Relaxed structures from a DFT study of these cases:
- the reaction YCl3* + pyridine(g) → YCl3(py)* (py = pyridine) at a top Y atom (originally bonded to 5 O) on bare bixbyite Y2O3(111)
- the reaction YCl3(py)* + 3 H* (on O) → Y vacancy holding 3 H + YCl3(py)(g) (py = pyridine) at a top Y atom (originally bonded to 5 O) on bare bixbyite Y2O3(111)
- the reaction Y* + 3 HCl(g) + pyridine(g) → Y vacancy holding 3 H + YCl3(py)(g) (py = pyridine) at a top Y atom (originally bonded to 5 O) on bare bixbyite Y2O3(111)
- the etch reaction 1/2 Y2O3(s) + 3 HCl(g) + pyridine(g) → YCl3(py)(g) + 1.5 H2O(g) (py = pyridine) of bulk Y2O3 (Ia-3)
- a top Y atom (originally bonded to 5 O) carrying 3 Cl (the surface has 3 H on its O atoms) on bare bixbyite Y2O3(111)
- a top Y atom (originally bonded to 5 O) carrying 3 Cl and 1 py (the surface has 3 H on its O atoms; py = pyridine) on bare bixbyite Y2O3(111)

They can include metastable forms and reference structures, such as a clean host or a free molecule. Learned potentials proposed many of the starting structures, and made any amorphous part.

A slab (C5Cl3H8NO72Y48), relaxed in r2SCAN+rVV10 with the first 40 atoms held:
137
Lattice="14.9658 0 0 -7.4829 12.9608 0 0 0 27.5" pbc="T T F"
O -0.028 6.558 6
O -1.793 9.699 6
O 1.81 9.658 6
O 3.585 6.307 6.317
O -3.818 6.697 6.316
O 0.222 12.912 6.317
O 9.199 3.11 6.449
O 7.665 6.412 6.45
O 10.955 0.029 6.457
O 5.573 3.434 6.451
O 2.027 3.454 6.459
O 9.457 9.473 6.458
Y -0.003 8.639 6.75
Y 7.278 2.026 6.811
Y 9.565 5.29 6.811
Y 5.596 5.64 6.811
Y -1.866 5.791 6.893
Y 3.394 8.45 6.894
Y -1.538 11.675 6.894
Y 11.103 2.109 7.04
Y 3.754 2.286 7.041
Y 1.62 5.534 7.039
Y 7.582 8.562 7.041
Y -3.504 8.785 7.039
Y 1.873 11.597 7.039
Y 0.318 2.337 7.259
Y -5.621 11.512 7.259
Y 5.294 12.068 7.259
O 1.976 0.774 7.368
O 13.301 1.325 7.368
O 7.161 10.857 7.368
O 5.379 0.816 7.641
O 11.563 4.25 7.64
O 5.496 7.889 7.642
O -0.355 4.382 7.806
O 3.86 10.463 7.805
O -3.515 11.071 7.805
O -1.696 7.598 8.076
O 1.743 7.694 8.076
O -0.058 10.624 8.076
O 5.644 5.278 8.939
O 7.625 2.287 9.013
O 9.22 5.323 9.003
O 3.64 2.45 9.203
O 7.808 8.558 9.224
O 10.948 1.991 9.261
O 2.015 5.099 9.304
O 0.249 2.055 9.443
O -4.062 8.641 9.364
O -5.808 11.674 9.433
O 2.032 12.126 9.384
O 5.513 12.148 9.467
Y 5.607 1.303 9.821
Y 11.172 4.287 9.77
Y 5.78 7.473 9.828
Y 2.123 0.881 9.863
Y 13.086 1.385 9.885
Y 7.346 4.377 9.902
Y 7.219 10.65 9.912
Y 0.038 4.291 9.993
Y -3.749 10.775 10.008
Y 3.733 10.774 10.019
Y 9.117 1.088 10.244
Y 3.917 4.456 10.186
Y 1.838 7.213 10.196
Y 9.389 7.254 10.223
Y -2.058 7.737 10.224
Y 0.226 10.847 10.252
O -0.237 6.425 10.574
O 1.971 9.449 10.568
O 4.061 0.014 10.693
O -1.99 3.483 10.674
O 5.446 9.466 10.709
O -1.771 9.936 10.665
O -3.578 6.228 10.832
O 3.937 6.672 10.85
O 7.19 0.008 10.874
O 5.789 3.214 11.008
O 7.291 6.331 11.015
Cl 9.314 3.878 11.774
O 1.661 0.978 12.01
O 7.603 10.911 12.049
O 13.004 0.965 12.086
O 0.299 4.103 12.175
O -4.156 10.655 12.158
O 3.595 11.086 12.248
O 3.395 4.219 12.255
O 9.596 0.994 12.373
O 9.419 7.553 12.377
O 1.651 7.357 12.494
O -1.712 7.767 12.524
O 0.253 10.596 12.687
Y -0.17 6.174 12.843
Y 2.157 9.461 12.772
Y -3.974 12.851 12.912
Y -1.547 3.132 12.954
Y -2.166 9.919 12.974
Y 5.644 9.889 13.009
Y 3.616 6.36 13.117
Y -0.095 12.746 13.104
Y 5.311 3.287 13.159
Y 7.485 6.588 13.197
Y -3.552 6.756 13.187
Y 7.379 12.927 13.182
Y 1.841 2.94 13.314
Y 9.278 9.598 13.339
Y 3.941 12.897 13.316
O -2.036 5.17 13.571
O 5.647 5.428 13.601
O 3.999 8.49 13.552
O -2.047 12.055 13.603
O 7.071 1.995 13.669
O 3.758 1.902 13.8
O 7.258 8.591 13.771
O -0.022 2.008 14.031
Y 9.066 2.365 14.061
O -3.758 8.764 14.104
O 5.668 11.829 14.052
O -5.708 11.882 14.272
O 1.819 5.197 14.354
O 9.242 0.037 14.669
Cl 9.303 5.185 14.782
Cl 11.652 2.226 14.972
H -5.619 12.05 15.214
H 1.703 5.282 15.304
H 1.71 12.795 15.608
H 6.556 1.537 15.969
N 8.363 2.378 16.486
C 7.149 1.903 16.802
H 10.103 3.244 17.173
C 9.132 2.864 17.47
C 6.666 1.893 18.101
H 5.678 1.501 18.302
C 8.724 2.89 18.794
C 7.469 2.395 19.116
H 9.383 3.295 19.55
H 7.12 2.403 20.141

A molecule (C5Cl3H5NY), relaxed in r2SCAN+rVV10:
15
C5Cl3H5NY
Y -0.956 2.112 1.652
Cl 0.902 2.12 3.286
Cl -3.14 1.103 2.227
Cl -0.994 3.933 -0.006
N -0.149 0.313 0.298
C 1.165 0.05 0.21
C 1.665 -0.947 -0.609
C 0.776 -1.7 -1.363
C -0.582 -1.432 -1.273
C -1.006 -0.419 -0.432
H 1.816 0.658 0.828
H 2.73 -1.126 -0.646
H 1.138 -2.488 -2.012
H -1.309 -1.997 -1.841
H -2.058 -0.18 -0.318
